Relaxed point defects in MgHg2CdS4 (I-42m)

Each is one defect in a periodic cell, named by the atoms that it adds and removes. Nearby atoms may have rearranged, and its site needn't be the most stable one. Unless it was free, the lattice is the bulk crystal's, which may come from another functional.

One interstitial O atom (Cd12Hg24Mg12OS48), relaxed in r2SCAN+rVV10:
97
Lattice="-8.7588 -8.7588 -5.7753 8.7588 -8.7588 -5.7753 5.8392 -5.8392 11.5506" pbc="T T T"
S 1.416 -16.166 -10.134
Hg 0.011 -14.613 -8.679
S -1.492 -16.011 -7.14
S -4.316 -13.18 -7.132
S 1.504 -13.201 -7.148
Mg 2.937 -14.61 -5.774
Cd 0 -11.691 -5.761
Mg -2.903 -8.774 -5.769
Cd -5.813 -11.691 -5.736
Cd 5.567 -11.414 -5.71
S 4.315 -19.028 -4.4
S 1.52 -16.037 -4.396
S -1.499 -13.197 -4.372
S 4.338 -13.177 -4.387
S -4.322 -10.163 -4.371
S 1.496 -10.184 -4.37
S 7.318 -10.184 -4.382
S -1.482 -7.368 -4.386
S 4.324 -7.348 -4.365
Hg 5.908 -14.615 -2.96
Hg 8.757 -11.752 -2.964
Hg -2.952 -5.873 -2.989
Hg 2.942 -17.517 -2.862
Hg 0.005 -14.637 -2.895
Hg -2.912 -11.681 -2.898
Hg 2.904 -11.716 -2.849
Hg -5.822 -8.79 -2.812
Hg -0.001 -8.791 -2.841
Hg 5.851 -8.757 -2.84
Hg 2.946 -5.833 -2.845
S -1.794 -4.069 -1.598
S 4.435 -16.084 -1.394
S 1.394 -13.124 -1.367
S 7.243 -13.094 -1.395
S -1.415 -10.291 -1.358
S 4.398 -10.259 -1.37
S 10.235 -10.295 -1.402
S -4.385 -7.259 -1.374
S 1.406 -7.247 -1.366
S -4.371 -13.071 -1.335
O -1.17 -4.76 -0.328
Mg 0.019 -17.525 -0.001
Mg 5.812 -17.522 -0.001
Cd -2.872 -14.593 0.011
Cd 2.924 -14.618 0.005
Cd 8.736 -14.599 -0.004
Mg 0.005 -11.697 0.028
Mg 5.829 -11.678 -0.005
Mg 11.663 -11.673 -0.013
Cd -2.908 -8.777 0.018
Cd 2.901 -8.758 0.026
Cd 8.775 -8.782 -0.004
Mg 5.844 -5.852 0.024
Mg -0.011 -0.029 0.002
Mg 0.12 -5.983 0.262
S 4.41 -18.954 1.387
S 1.416 -16.112 1.397
S 7.238 -16.111 1.374
S -1.389 -13.117 1.425
S 4.427 -13.111 1.379
S 10.25 -13.086 1.355
S 1.427 -10.288 1.407
S 7.254 -10.265 1.376
S 4.431 -7.273 1.403
S -1.377 -7.427 1.505
S 1.56 -4.469 1.488
Hg 11.696 -14.581 2.839
Hg -2.96 -11.71 2.844
Hg 8.747 -17.558 2.88
Hg 2.925 -17.527 2.89
Hg 0.006 -14.641 2.935
Hg 5.844 -14.618 2.884
Hg 2.933 -11.717 2.893
Hg 8.776 -11.677 2.871
Hg 5.848 -8.784 2.897
Hg 0.031 -8.919 3.032
Hg 3.031 -5.891 3.012
S 10.013 -15.853 4.305
S 4.341 -16.03 4.397
S 1.512 -13.203 4.409
S 13.174 -13.203 4.392
S 7.285 -13.119 4.372
S -1.568 -10.262 4.438
S 4.305 -10.165 4.394
S 10.183 -10.183 4.385
S 7.348 -7.364 4.397
S 1.492 -7.35 4.405
Mg 8.658 -14.512 5.799
Cd -0.034 -11.75 5.787
Cd 11.662 -11.701 5.779
Cd 5.804 -11.64 5.795
Mg 2.901 -8.748 5.778
S 1.447 -10.172 7.099
S 4.328 -7.313 7.115
S 7.37 -10.185 7.16
Hg 5.874 -8.751 8.599
S 7.256 -7.302 10.19

One interstitial Cu atom (Cd6CuHg12Mg6S24, charge -1), loosely relaxed in r2SCAN+rVV10:
49
Lattice="2.9196 -8.7588 -5.7753 2.9196 8.7588 -5.7753 8.7588 -2.9196 5.7753" pbc="T T T"
Hg 5.609 -2.921 -8.662
Hg 8.709 -0.055 -8.637
S 4.597 1.229 -7.429
S 7.338 -1.651 -7.224
S 4.288 -4.292 -6.916
Mg 3.269 2.601 -6.102
Mg 2.957 -8.65 -5.812
Mg 8.809 -2.931 -5.784
Cd 5.974 -0.103 -5.759
Cd 5.765 5.856 -5.771
Cd 5.943 -5.752 -5.709
Mg 8.762 2.949 -5.729
Mg 2.882 -2.815 -5.638
S 13.159 -4.228 -4.52
S 4.247 4.228 -4.531
S 4.44 -7.328 -4.426
S 10.165 -1.448 -4.411
S 7.365 1.501 -4.378
S 7.376 -4.22 -4.316
S 4.335 -1.395 -4.328
Hg 3.025 -5.784 -2.988
Hg 11.535 -3.03 -2.971
Hg 5.784 2.931 -2.962
Hg 8.75 5.853 -2.879
Hg 8.636 -5.821 -2.786
Hg 5.763 -2.884 -2.849
Hg 8.731 -0.011 -2.831
Hg 2.867 0.105 -2.84
Hg 11.583 2.885 -2.787
S 10.277 -10.198 -1.433
S 1.391 -1.375 -1.388
S 4.425 1.477 -1.363
S 7.248 4.392 -1.422
S 7.19 -7.288 -1.321
S 4.403 -4.412 -1.329
S 10.217 -4.405 -1.317
S 7.209 -1.384 -1.317
S 10.326 1.288 -1.213
Cd 8.8 -8.729 0.013
Mg 5.775 0.028 0.035
Cd 8.704 2.93 0.033
Cd 8.753 -2.838 0.052
Cu 10.54 1.06 1.216
S 10.413 -1.326 1.251
S 10.231 -7.21 1.446
S 7.28 -4.403 1.412
S 4.388 -1.437 1.381
S 7.104 1.518 1.401
Hg 8.72 0.168 2.924

One interstitial Cu atom (Cd6CuHg12Mg6S24, charge +2, atomic moments summing to 0.8 μB), relaxed in r2SCAN+rVV10:
49
Lattice="2.9196 -8.7588 -5.7753 2.9196 8.7588 -5.7753 8.7588 -2.9196 5.7753" pbc="T T T"
Mg 5.84 -0.003 -11.516
Hg 5.893 -2.906 -8.672
Hg 8.728 -0.025 -8.662
S 4.376 1.501 -7.156
S 4.402 -4.29 -7.12
S 7.36 -1.517 -7.135
Mg 8.789 -2.93 -5.78
Cd 5.854 -0.015 -5.791
Cd 11.699 -0.02 -5.762
Mg 3.016 2.91 -5.753
Cd 5.851 -5.843 -5.74
Mg 2.927 -2.941 -5.733
S 4.35 -7.343 -4.387
S 7.397 -4.357 -4.381
S 13.204 -4.34 -4.359
S 10.23 -1.555 -4.394
S 4.334 -1.473 -4.378
S 7.312 1.527 -4.416
S 4.37 4.348 -4.381
Hg 8.767 -0.008 -3.105
Hg 5.82 -2.97 -2.953
Hg 2.98 -5.85 -2.85
Hg 11.73 -2.914 -2.851
Hg 5.856 2.94 -2.876
Hg 8.722 5.844 -2.917
Hg 8.717 -5.818 -2.795
Hg 2.958 -0.093 -2.773
S 10.234 -10.319 -1.373
S 7.274 -7.31 -1.39
S 10.312 -4.454 -1.39
S 4.467 -4.397 -1.377
S 1.371 -1.447 -1.373
S 7.316 -1.372 -1.355
S 4.404 1.445 -1.406
S 7.273 4.413 -1.387
S 10.224 1.331 -1.349
Mg 5.856 -5.871 -0.024
Cd 8.752 -3.053 0.003
Cd 2.929 -2.927 -0.007
Mg 5.762 -0.011 -0.011
Cu 8.781 -0.009 0.01
Cd 8.785 2.999 0.015
S 10.194 -1.358 1.349
S 10.284 -7.302 1.406
S 7.227 -4.466 1.412
S 4.398 -1.422 1.382
S 7.332 1.316 1.357
Hg 8.812 -5.841 2.821
Hg 8.789 -0.005 3.151

One interstitial Cu atom (Cd12CuHg24Mg12S48, charge +1), relaxed in r2SCAN+rVV10:
97
Lattice="-8.7588 -8.7588 -5.7753 8.7588 -8.7588 -5.7753 5.8392 -5.8392 11.5506" pbc="T T T"
Mg 0.006 -17.503 -11.528
S 1.424 -16.071 -10.161
Hg -0.034 -14.596 -8.66
S 1.476 -13.185 -7.16
S 1.517 -19.002 -7.133
Mg 2.863 -14.605 -5.772
Cd -5.816 -11.676 -5.766
Cd -0.031 -11.69 -5.787
Cd 5.851 -11.593 -5.773
S 4.326 -19.044 -4.371
S 1.472 -16.02 -4.383
S -1.513 -13.197 -4.394
S 4.389 -13.236 -4.419
S -4.313 -10.171 -4.381
S 1.506 -10.201 -4.421
S 7.362 -10.155 -4.364
S -1.462 -7.388 -4.411
S 4.33 -7.349 -4.398
Hg -2.921 -5.841 -3.09
Hg 2.869 -17.545 -2.905
Hg -0.042 -14.618 -2.872
Hg -2.929 -11.722 -2.886
Hg 8.812 -11.659 -2.904
Hg 2.874 -11.648 -2.857
Hg -5.883 -8.805 -2.94
Hg 0.039 -8.793 -2.87
Hg 5.83 -8.732 -2.88
Hg 2.943 -5.843 -2.881
Hg 5.84 -14.603 -2.68
S 4.367 -16.142 -1.361
S 1.417 -13.126 -1.391
S 7.307 -13.057 -1.362
S -1.405 -10.296 -1.4
S 4.44 -10.285 -1.397
S 1.441 -7.275 -1.387
S 7.249 -7.257 -1.374
S -4.379 -7.216 -1.359
S -1.448 -4.467 -1.366
S 4.425 -4.425 -1.377
Mg 5.827 -17.524 0.01
Cd 2.894 -14.614 0.033
Cd 8.766 -14.609 0.018
Mg -0.004 -11.711 -0.011
Mg 5.839 -11.688 0.015
Cd -2.917 -8.851 0.001
Cd 2.94 -8.781 -0.014
Cd 8.735 -8.764 0.013
Cu -2.902 -5.833 -0.032
Mg 0.065 -5.842 -0.001
Mg 5.829 -5.848 0.003
S 4.411 -18.94 1.381
S 1.387 -16.117 1.399
S 7.237 -16.096 1.378
S -1.416 -13.117 1.385
S 4.408 -13.099 1.379
S 10.259 -13.093 1.383
S 1.405 -10.269 1.351
S 7.244 -10.27 1.394
S 4.429 -7.28 1.377
S -1.463 -7.205 1.355
S 1.449 -4.421 1.389
Hg 2.912 -17.526 2.886
Hg 8.712 -17.5 2.914
Hg -0.014 -14.614 2.906
Hg 5.82 -14.595 2.892
Hg 11.684 -14.569 2.889
Hg -2.92 -11.721 2.884
Hg 2.903 -11.679 2.879
Hg 8.752 -11.684 2.889
Hg 0.041 -8.815 2.91
Hg 5.835 -8.768 2.898
Hg 2.957 -5.853 2.875
S 4.32 -16.019 4.386
S 10.167 -16 4.377
S 1.49 -13.176 4.392
S 7.334 -13.188 4.387
S 13.184 -13.188 4.409
S -1.533 -10.166 4.371
S 4.31 -10.18 4.391
S 10.156 -10.188 4.405
S 7.323 -7.36 4.416
S 1.492 -7.328 4.369
S 4.331 -4.349 4.406
Cd -0.018 -11.661 5.744
Cd 5.831 -11.678 5.748
Mg 2.913 -14.596 5.759
Mg 8.754 -14.595 5.767
Cd 11.672 -11.683 5.773
Mg 2.9 -8.75 5.755
Mg 8.742 -8.777 5.79
Cd 5.824 -5.854 5.791
Mg 2.921 -2.928 5.782
S 1.453 -10.134 7.137
S 7.328 -10.205 7.17
S 4.306 -7.351 7.166
Hg 5.891 -8.698 8.612
S 7.246 -7.264 10.203

One interstitial Fe atom (Cd6FeHg12Mg6S24, charge +2, atomic moments summing to 3.7 μB), relaxed in r2SCAN+rVV10:
49
Lattice="2.9196 -8.7588 -5.7753 2.9196 8.7588 -5.7753 8.7588 -2.9196 5.7753" pbc="T T T"
Hg 5.895 -2.9 -8.682
Hg 8.701 -0.028 -8.701
S 4.398 -4.275 -7.127
S 7.346 -1.498 -7.144
S 4.365 1.518 -7.149
Cd 5.84 -5.837 -5.756
Mg 8.781 -2.905 -5.804
Mg 14.581 -2.894 -5.756
Cd 5.845 -0.001 -5.796
Cd 11.687 -0.022 -5.768
Mg 2.986 2.909 -5.759
Cd 5.828 5.829 -5.789
Mg 2.914 -2.948 -5.742
S 4.332 -7.321 -4.402
S 7.41 -4.357 -4.411
S 13.213 -4.315 -4.36
S 10.224 -1.559 -4.396
S 4.313 -1.462 -4.394
S 7.299 1.54 -4.421
S 4.346 4.348 -4.399
Hg 5.759 -3.032 -3.055
Hg 8.768 0.007 -3.148
Hg 11.747 -2.898 -2.854
Hg 5.847 2.97 -2.892
Hg 2.984 -5.848 -2.831
Hg 8.651 -5.75 -2.726
Hg 2.987 -0.141 -2.714
S 10.222 -10.304 -1.393
S 7.254 -7.326 -1.404
S 4.472 -4.381 -1.378
S 10.322 -4.445 -1.396
S 1.337 -1.451 -1.367
S 7.318 -1.365 -1.356
S 4.398 1.467 -1.426
S 7.257 4.45 -1.415
S 10.19 1.35 -1.341
Mg 5.844 -5.882 -0.044
Cd 8.744 -3.08 0
Mg 5.755 0.028 -0.03
Fe 8.748 -0.005 -0.004
Cd 8.774 3.075 0.004
S 4.383 -1.397 1.338
S 10.173 -1.377 1.349
S 7.327 1.363 1.335
S 10.278 -7.314 1.405
S 7.18 -4.455 1.395
Hg 8.845 -5.76 2.723
Hg 5.774 -2.865 2.835
Hg 8.775 0.023 3.153

One interstitial Fe atom (Cd6FeHg12Mg6S24, charge +4, atomic moments summing to 3.7 μB), loosely relaxed in r2SCAN+rVV10:
49
Lattice="2.9196 -8.7588 -5.7753 2.9196 8.7588 -5.7753 8.7588 -2.9196 5.7753" pbc="T T T"
Hg 5.988 -2.872 -8.732
Hg 8.658 -0.043 -8.7
Hg 5.924 2.898 -8.57
S 4.386 1.508 -7.156
S 4.489 -4.218 -7.116
S 7.358 -1.506 -7.106
Mg 8.8 -2.929 -5.763
Mg 14.571 -2.915 -5.769
Cd 11.699 -0.084 -5.771
Cd 5.851 0.004 -5.778
Mg 8.753 2.86 -5.819
Cd 5.837 5.78 -5.82
Cd 5.854 -5.837 -5.719
Mg 2.944 -2.94 -5.729
Mg 3.01 2.888 -5.75
S 4.325 -7.33 -4.408
S 7.447 -4.394 -4.367
S 10.26 -1.597 -4.352
S 4.296 -1.415 -4.37
S 7.278 1.557 -4.395
S 4.387 4.315 -4.393
S 13.225 -4.329 -4.343
Hg 8.777 0.002 -3.256
Hg 5.708 -3.074 -3.187
Hg 11.779 -2.945 -2.805
Hg 5.839 2.954 -2.825
Hg 8.581 -5.727 -2.57
Hg 3.032 -0.22 -2.553
S 10.191 -10.371 -1.438
S 7.231 -7.393 -1.372
S 4.51 -4.375 -1.41
S 10.322 -4.447 -1.362
S 1.301 -1.523 -1.37
S 4.4 1.465 -1.383
S 7.27 4.447 -1.406
S 7.373 -1.298 -1.295
S 10.142 1.311 -1.302
Cd 8.746 -3.062 0.014
Mg 5.753 0.05 0.046
Fe 8.765 0.005 0.04
Cd 8.777 3.08 0.018
S 4.334 -1.408 1.334
S 10.315 -7.368 1.37
S 7.189 -4.47 1.377
S 10.118 -1.324 1.351
S 7.418 1.329 1.363
Hg 8.917 -5.753 2.598
Hg 5.719 -2.915 2.765
Hg 8.807 0.029 3.438

One interstitial Fe atom (Cd6FeHg12Mg6S24, atomic moments summing to 2.3 μB), loosely relaxed in r2SCAN+rVV10:
49
Lattice="2.9196 -8.7588 -5.7753 2.9196 8.7588 -5.7753 8.7588 -2.9196 5.7753" pbc="T T T"
Mg 5.862 0.021 -11.505
Hg 5.837 -2.913 -8.729
Hg 8.69 0.014 -8.581
S 4.401 -4.3 -7.116
S 7.297 -1.513 -7.13
S 4.309 1.573 -7.149
Cd 5.896 -5.825 -5.754
Mg 8.759 -2.896 -5.8
Cd 5.754 -0.015 -5.833
Mg 2.954 -2.913 -5.746
Mg 3.03 2.925 -5.624
S 7.249 1.6 -4.559
S 4.376 -7.312 -4.395
S 7.445 -4.364 -4.399
S 10.173 -1.481 -4.434
S 4.291 -1.436 -4.36
S 4.432 4.365 -4.312
S 13.198 -4.163 -4.239
Hg 8.647 0.105 -3.173
Hg 5.816 -2.992 -3.072
Hg 8.847 -6.034 -3.029
Hg 2.972 -5.848 -2.863
Hg 11.683 2.779 -2.919
Hg 11.524 -2.814 -2.76
Hg 2.789 -0.008 -2.849
Hg 5.894 2.883 -2.804
S 10.245 -10.314 -1.363
S 7.294 -7.264 -1.396
S 10.267 -4.531 -1.412
S 4.447 -4.361 -1.4
S 1.338 -1.459 -1.358
S 4.399 1.389 -1.403
S 7.274 4.465 -1.384
S 7.182 -1.58 -1.21
S 10.335 1.504 -1.097
Fe 8.715 -0.041 -0.623
Mg 5.87 -5.806 -0.083
Cd 8.786 -8.757 -0.012
Cd 2.928 -2.893 -0.009
Mg 5.76 -0.008 0.026
Cd 8.783 -3.158 0.061
Cd 8.825 3.199 0.096
S 7.514 1.258 1.21
S 10.166 -1.383 1.335
S 10.311 -7.296 1.368
S 4.357 -1.369 1.42
S 7.212 -4.517 1.464
Hg 5.818 -2.875 2.809
Hg 8.789 -0.005 3.102

One interstitial Fe atom (Cd6FeHg12Mg6S24, charge +1, atomic moments summing to 2.9 μB), loosely relaxed in r2SCAN+rVV10:
49
Lattice="2.9196 -8.7588 -5.7753 2.9196 8.7588 -5.7753 8.7588 -2.9196 5.7753" pbc="T T T"
Mg 5.845 -0.012 -11.507
Hg 5.868 -2.928 -8.691
Hg 8.689 -0.004 -8.598
S 4.378 -4.297 -7.116
S 7.302 -1.508 -7.115
S 4.334 1.564 -7.145
Cd 5.849 -5.838 -5.753
Mg 8.755 -2.93 -5.813
Cd 5.771 -0.006 -5.799
Cd 5.849 5.817 -5.777
Mg 2.93 -2.92 -5.741
Mg 3.01 2.919 -5.653
S 10.218 -1.553 -4.453
S 7.281 1.571 -4.509
S 4.35 -7.337 -4.385
S 7.414 -4.373 -4.393
S 4.286 -1.448 -4.353
S 13.194 -4.259 -4.279
S 4.415 4.335 -4.317
Hg 8.743 0.029 -3.22
Hg 5.822 -2.964 -3.058
Hg 8.824 -5.905 -2.915
Hg 2.989 -5.844 -2.848
Hg 11.648 -2.85 -2.791
Hg 2.814 0.034 -2.847
Hg 5.896 2.882 -2.812
S 10.262 -10.317 -1.368
S 7.298 -7.274 -1.416
S 10.275 -4.464 -1.387
S 4.474 -4.366 -1.411
S 1.381 -1.453 -1.353
S 4.386 1.416 -1.39
S 7.279 4.438 -1.387
S 7.146 -1.49 -1.223
S 10.353 1.493 -1.192
Fe 8.698 0.059 -0.661
Mg 5.865 -5.836 -0.079
Cd 8.785 -8.772 -0.027
Cd 8.751 -3.055 0.037
Mg 5.686 -0.011 0.063
Cd 8.789 3.095 0.077
S 7.365 1.307 1.287
S 10.292 -7.31 1.382
S 7.216 -4.492 1.423
S 4.34 -1.427 1.448
S 10.17 -1.375 1.355
Hg 8.854 -5.826 2.791
Hg 5.839 -2.895 2.851
Hg 8.761 0.025 3.074

One interstitial Fe atom (Cd6FeHg12Mg6S24, charge +3, atomic moments summing to 4.5 μB), relaxed in r2SCAN+rVV10:
49
Lattice="2.9196 -8.7588 -5.7753 2.9196 8.7588 -5.7753 8.7588 -2.9196 5.7753" pbc="T T T"
Hg 5.919 -2.883 -8.691
Hg 8.675 -0.033 -8.71
Hg 5.93 2.903 -8.578
S 4.369 1.508 -7.163
S 4.422 -4.245 -7.122
S 7.345 -1.496 -7.135
Mg 8.784 -2.901 -5.81
Mg 14.576 -2.889 -5.757
Cd 5.849 0.006 -5.803
Cd 11.704 -0.036 -5.774
Mg 3.036 2.914 -5.772
Cd 5.821 5.812 -5.786
Cd 5.83 -5.835 -5.746
Mg 2.908 -2.947 -5.741
S 4.325 -7.318 -4.406
S 7.43 -4.368 -4.411
S 13.223 -4.32 -4.361
S 10.243 -1.577 -4.4
S 4.294 -1.435 -4.397
S 7.289 1.549 -4.418
S 4.351 4.343 -4.388
Hg 5.682 -3.102 -3.164
Hg 8.777 -0.002 -3.236
Hg 11.763 -2.912 -2.863
Hg 5.846 2.965 -2.889
Hg 8.573 -5.687 -2.62
Hg 3.045 -0.234 -2.591
S 10.218 -10.32 -1.415
S 7.245 -7.356 -1.397
S 4.491 -4.367 -1.377
S 10.326 -4.43 -1.391
S 1.305 -1.484 -1.362
S 4.391 1.48 -1.423
S 7.248 4.45 -1.424
S 7.365 -1.303 -1.31
S 10.141 1.314 -1.312
Mg 5.844 -5.893 -0.049
Cd 8.738 -3.096 0.006
Mg 5.713 0.045 -0.006
Fe 8.754 0.006 -0.002
Cd 8.775 3.121 -0.005
S 4.363 -1.4 1.335
S 10.125 -1.315 1.308
S 7.385 1.331 1.305
S 10.3 -7.34 1.403
S 7.162 -4.447 1.391
Hg 8.899 -5.716 2.617
Hg 5.745 -2.858 2.828
Hg 8.79 0.038 3.243

One interstitial Co atom (Cd6CoHg12Mg6S24, charge +3, atomic moments summing to 3.5 μB), relaxed in r2SCAN+rVV10:
49
Lattice="2.9196 -8.7588 -5.7753 2.9196 8.7588 -5.7753 8.7588 -2.9196 5.7753" pbc="T T T"
Hg 5.922 -2.87 -8.708
Hg 8.694 -0.024 -8.713
Hg 5.919 2.901 -8.568
S 4.431 -4.245 -7.133
S 7.348 -1.487 -7.144
S 4.358 1.521 -7.141
Cd 5.829 -5.847 -5.76
Mg 8.789 -2.887 -5.816
Cd 5.852 0.008 -5.805
Cd 11.705 -0.037 -5.766
Mg 2.991 2.915 -5.761
Cd 5.823 5.813 -5.779
Mg 2.908 -2.959 -5.748
Mg 14.58 -2.887 -5.746
S 4.326 -7.311 -4.397
S 7.424 -4.363 -4.433
S 13.212 -4.307 -4.358
S 10.251 -1.583 -4.389
S 4.298 -1.445 -4.408
S 7.276 1.565 -4.418
S 4.343 4.34 -4.397
Hg 8.784 0.018 -3.272
Hg 5.684 -3.11 -3.158
Hg 5.832 2.982 -2.873
Hg 11.762 -2.917 -2.826
Hg 8.571 -5.688 -2.66
Hg 3.058 -0.238 -2.606
S 10.213 -10.33 -1.407
S 7.259 -7.35 -1.398
S 4.493 -4.366 -1.374
S 10.317 -4.448 -1.391
S 1.314 -1.476 -1.356
S 4.402 1.466 -1.416
S 7.252 4.45 -1.416
S 7.395 -1.292 -1.324
S 10.106 1.299 -1.312
Mg 5.849 -5.896 -0.05
Cd 8.73 -3.092 -0.004
Mg 5.75 0.032 -0.01
Co 8.749 0 -0.004
Cd 8.774 3.107 0.004
S 4.373 -1.399 1.329
S 10.088 -1.312 1.312
S 7.408 1.312 1.311
S 10.299 -7.338 1.41
S 7.165 -4.453 1.393
Hg 8.909 -5.701 2.624
Hg 5.745 -2.866 2.824
Hg 8.781 0.032 3.265

One interstitial Co atom (Cd6CoHg12Mg6S24, charge +1, atomic moments summing to 1.9 μB), loosely relaxed in r2SCAN+rVV10:
49
Lattice="2.9196 -8.7588 -5.7753 2.9196 8.7588 -5.7753 8.7588 -2.9196 5.7753" pbc="T T T"
Hg 5.884 -2.921 -8.692
Hg 8.73 -0.02 -8.668
S 7.356 -1.51 -7.151
S 4.426 1.491 -7.172
S 4.405 -4.27 -7.095
Mg 2.933 -8.731 -5.757
Mg 8.782 -2.91 -5.786
Cd 5.859 -0.033 -5.759
Mg 3.062 2.9 -5.788
Mg 8.762 2.886 -5.791
Cd 5.89 -5.825 -5.743
Mg 2.909 -2.936 -5.718
Cd 11.68 -0.012 -5.747
S 4.372 -7.327 -4.411
S 7.381 -4.317 -4.388
S 4.297 -1.467 -4.378
S 10.2 -1.53 -4.381
S 7.363 1.479 -4.396
S 4.386 4.355 -4.394
S 13.225 -4.284 -4.345
Hg 2.995 -5.843 -2.878
Hg 5.833 -2.89 -2.928
Hg 8.796 -0.007 -2.926
Hg 5.913 2.937 -2.916
Hg 8.668 -5.741 -2.754
Hg 11.7 -2.878 -2.836
Hg 2.936 -0.01 -2.802
S 10.246 -10.28 -1.381
S 7.262 -7.302 -1.384
S 4.471 -4.412 -1.391
S 10.313 -4.442 -1.375
S 1.398 -1.417 -1.358
S 7.274 -1.428 -1.388
S 4.422 1.481 -1.437
S 7.276 4.491 -1.439
S 10.22 1.354 -1.264
Mg 5.807 0.015 -0.082
Cd 8.744 -3 -0.012
Cd 2.958 -2.924 -0.022
Cd 8.773 3.126 0.007
Co 8.954 0.35 0.538
S 4.414 -1.368 1.335
S 10.288 -1.414 1.265
S 7.193 1.484 1.304
S 10.252 -7.287 1.427
S 7.237 -4.461 1.398
Hg 5.827 -2.853 2.797
Hg 8.809 -5.789 2.865
Hg 8.783 0.043 3.144

One interstitial Co atom (Cd6CoHg12Mg6S24, charge -1), loosely relaxed in r2SCAN+rVV10:
49
Lattice="2.9196 -8.7588 -5.7753 2.9196 8.7588 -5.7753 8.7588 -2.9196 5.7753" pbc="T T T"
Hg 5.671 -2.711 -8.928
Hg 8.75 0.009 -8.588
S 4.473 -4.34 -7.208
S 7.332 -1.603 -7.248
S 4.382 1.506 -7.241
Cd 5.779 -0.145 -5.951
Mg 8.805 -2.959 -5.863
Cd 5.91 -5.897 -5.804
Mg 3.029 -2.996 -5.785
Mg 14.536 -2.98 -5.74
Mg 3.219 2.821 -5.588
S 7.035 1.696 -4.728
S 9.968 -1.304 -4.624
S 4.378 -7.384 -4.447
S 7.386 -4.338 -4.442
S 4.377 -1.528 -4.362
S 4.413 4.45 -4.28
S 12.953 -4.005 -4.226
Hg 2.789 -0.051 -2.955
Hg 8.293 0.499 -2.968
Hg 3.053 -5.86 -2.866
Hg 8.825 -5.794 -2.896
Hg 6.136 -2.715 -2.889
Hg 5.821 2.954 -2.78
Hg 11.67 2.477 -2.734
Hg 10.714 -1.956 -2.315
S 4.517 -4.287 -1.49
S 10.311 -10.28 -1.443
S 7.295 -7.218 -1.415
S 10.417 -4.492 -1.408
S 1.338 -1.477 -1.411
S 4.436 1.292 -1.439
S 7.348 4.372 -1.393
S 7.381 -1.726 -0.926
Co 9.158 -0.423 -0.903
S 10.423 1.377 -0.872
Mg 5.817 -5.801 -0.102
Cd 8.799 -8.796 -0.043
Cd 2.953 -2.91 -0.05
Mg 5.877 -0.056 0.022
Cd 8.857 -3.461 0.237
Cd 8.832 3.056 0.182
S 10.156 -1.396 1.234
S 10.323 -7.313 1.354
S 4.41 -1.411 1.403
S 7.274 1.412 1.361
S 7.203 -4.732 1.594
Hg 5.874 -2.912 2.816
Hg 8.802 0.056 2.928

One interstitial Co atom (Cd6CoHg12Mg6S24, atomic moments summing to 1.1 μB), loosely relaxed in r2SCAN+rVV10:
49
Lattice="2.9196 -8.7588 -5.7753 2.9196 8.7588 -5.7753 8.7588 -2.9196 5.7753" pbc="T T T"
Hg 5.821 -2.889 -8.736
Hg 8.692 0.026 -8.61
S 4.372 1.583 -7.185
S 4.375 -4.297 -7.135
S 7.313 -1.517 -7.146
Mg 8.775 -2.944 -5.852
Cd 5.862 -5.82 -5.767
Cd 5.775 -0.017 -5.839
Mg 2.921 8.743 -5.779
Mg 2.949 -2.917 -5.733
Mg 3.109 2.905 -5.616
S 7.234 1.609 -4.564
S 10.221 -1.524 -4.542
S 4.342 -7.331 -4.42
S 7.396 -4.329 -4.403
S 4.331 -1.464 -4.354
S 13.169 -4.2 -4.286
S 4.46 4.377 -4.287
Hg 8.664 0.071 -3.209
Hg 8.765 -5.865 -2.869
Hg 2.997 -5.772 -2.917
Hg 5.984 -2.816 -2.946
Hg 11.575 -2.748 -2.812
Hg 2.794 -0.084 -2.828
Hg 11.48 2.605 -2.83
Hg 5.878 2.862 -2.791
S 4.459 -4.309 -1.452
S 10.289 -10.291 -1.429
S 7.243 -7.238 -1.375
S 10.322 -4.456 -1.395
S 1.292 -1.517 -1.415
S 4.369 1.381 -1.395
S 7.308 4.423 -1.417
S 7.162 -1.545 -1.046
S 10.311 1.432 -0.942
Co 8.972 -0.314 -0.794
Cd 8.816 -8.756 -0.079
Mg 5.82 -5.76 -0.075
Cd 2.913 -2.886 -0.033
Cd 8.808 -3.121 0.082
Mg 5.757 0.043 0.09
Cd 8.729 3.082 0.149
S 10.227 -1.379 1.327
S 10.243 -7.253 1.377
S 4.342 -1.388 1.432
S 7.274 1.411 1.408
S 7.25 -4.54 1.462
Hg 5.85 -2.89 2.795
Hg 8.811 0.021 2.962

One interstitial Co atom (Cd6CoHg12Mg6S24, charge +2, atomic moments summing to 2.7 μB), relaxed in r2SCAN+rVV10:
49
Lattice="2.9196 -8.7588 -5.7753 2.9196 8.7588 -5.7753 8.7588 -2.9196 5.7753" pbc="T T T"
Hg 5.876 -2.895 -8.671
Hg 8.689 -0.023 -8.691
S 4.388 -4.258 -7.099
S 7.327 -1.486 -7.137
S 4.35 1.537 -7.147
Mg 8.767 -2.891 -5.801
Cd 5.827 0.018 -5.794
Cd 11.678 -0.007 -5.759
Mg 2.971 2.923 -5.753
Cd 5.81 5.837 -5.775
Cd 5.834 -5.821 -5.733
Mg 2.902 -2.93 -5.718
Mg 14.567 -2.881 -5.74
S 4.321 -7.309 -4.389
S 7.409 -4.341 -4.392
S 13.2 -4.308 -4.35
S 10.212 -1.548 -4.396
S 4.303 -1.439 -4.374
S 7.288 1.552 -4.424
S 4.331 4.356 -4.386
Hg 8.748 0.009 -3.146
Hg 5.758 -3.01 -3.045
Hg 11.736 -2.881 -2.856
Hg 5.84 2.97 -2.893
Hg 2.978 -5.828 -2.819
Hg 8.651 -5.736 -2.706
Hg 2.984 -0.147 -2.67
S 10.208 -10.296 -1.379
S 7.246 -7.314 -1.401
S 4.464 -4.358 -1.37
S 10.319 -4.429 -1.383
S 1.313 -1.446 -1.356
S 4.386 1.483 -1.412
S 7.237 4.462 -1.414
S 7.332 -1.333 -1.32
S 10.147 1.346 -1.313
Mg 5.834 -5.868 -0.043
Cd 8.736 -3.073 0.017
Mg 5.745 0.043 -0.013
Co 8.741 0.008 0.019
Cd 8.75 3.093 0.013
S 4.369 -1.388 1.346
S 10.137 -1.341 1.343
S 7.34 1.357 1.334
S 10.261 -7.298 1.422
S 7.166 -4.447 1.406
Hg 8.807 -5.765 2.745
Hg 5.764 -2.851 2.845
Hg 8.771 0.035 3.18
